Relaxed point defects in MgCd3Te4 (I-42m)

Each is one defect in a periodic cell, named by the atoms that it adds and removes. Nearby atoms may have rearranged, and its site needn't be the most stable one. Unless it was free, the lattice is the bulk crystal's, which may come from another functional.

One interstitial H atom (Cd12HMg4Te16, net moment 1 μB), relaxed in r2SCAN with the lattice free:
33
Lattice="6.5784 6.5824 0.07 6.5442 -6.5481 -0.0012 19.615 -0.0198 -13.041" pbc="T T T"
Cd 29.408 3.27 -12.928
Mg 26.173 6.503 -12.923
Te 24.539 4.781 -11.451
Te 27.653 1.605 -11.443
Te 24.503 -1.682 -11.349
Te 21.189 1.555 -11.344
Cd 16.239 -0.126 -10.037
Cd 19.558 -3.342 -9.741
Cd 22.881 -0.03 -9.694
Cd 19.73 3.364 -9.702
H 17.325 0.966 -9.036
Te 17.913 -4.961 -8.096
Te 21.24 -1.71 -8.078
Te 14.783 -1.62 -8.1
Te 18.322 1.998 -7.65
Mg 16.343 -3.296 -6.48
Cd 13.07 -0.027 -6.483
Cd 19.754 -0.053 -6.311
Mg 16.32 3.386 -6.311
Te 14.793 -4.915 -4.787
Te 17.976 -1.695 -4.839
Te 11.418 -1.615 -4.787
Te 14.705 1.647 -4.84
Cd 13.08 -3.291 -3.197
Cd 16.341 -0.022 -3.227
Cd 13.088 3.268 -3.151
Cd 9.85 0.023 -3.085
Te 8.129 -1.66 -1.559
Te 4.873 1.547 -1.642
Te 11.496 1.641 -1.451
Te 8.159 4.928 -1.542
Mg 6.457 -0.05 0.015
Cd 3.226 3.163 0.003
